Relaxed structures from a DFT study of ScAl (Pm-3m)

They can include metastable forms and reference structures, such as a clean host or a free molecule. Learned potentials proposed many of the starting structures, and made any amorphous part.

A crystal (1 Al and 1 Sc atoms), relaxed in rev-vdW-DF2:
2
Lattice="3.363 0 0 0 3.363 0 0 0 3.363" pbc="T T T"
Al 0 0 0
Sc 1.681 1.681 1.681

A crystal (ScAl), relaxed in rev-vdW-DF2:
{"group": "Cmcm", "cell": {"a": 3.329, "b": 11.052, "c": 4.342}, "sites": [["Al", "4c", 0, 0.4297, 0.75], ["Sc", "4c", 0, 0.1623, 0.75]]}
